Relaxed crystal structures

Rb2W2O7 (P21/c), relaxed in HSE06:
{"group": "P2_1/c", "cell": {"a": 3.954, "b": 14.523, "c": 6.036, "beta": 90.36}, "sites": [["Rb", "4e", 0.4865, 0.1717, 0.1762], ["W", "4e", 0.0588, 0.5605, 0.7833], ["O", "2a", 0, 0, 0], ["O", "4e", 0.0058, 0.5759, 0.087], ["O", "4e", 0.0053, 0.675, 0.6963], ["O", "4e", 0.4927, 0.0523, 0.724]]}

K2U2O7 (P21/c), relaxed in HSE06:
{"group": "P2_1/c", "cell": {"a": 7.032, "b": 8.026, "c": 6.947, "beta": 109.52}, "sites": [["K", "4e", 0.4942, 0.1213, 0.2307], ["U", "4e", 0.0053, 0.6212, 0.7767], ["O", "2a", 0, 0, 0], ["O", "4e", 0.0145, 0.6394, 0.1087], ["O", "4e", 0.2715, 0.1339, 0.8145], ["O", "4e", 0.2818, 0.619, 0.8687]]}

Sc2Ge2O7 (C2/m), relaxed in HSE06:
{"group": "C2/m", "cell": {"a": 6.543, "b": 8.718, "c": 4.923, "beta": 102.75}, "sites": [["Sc", "4g", 0, 0.31, 0], ["Ge", "4i", 0.2368, 0, 0.4023], ["O", "2c", 0, 0, 0.5], ["O", "4i", 0.4132, 0, 0.7285], ["O", "8j", 0.2374, 0.1662, 0.203]]}
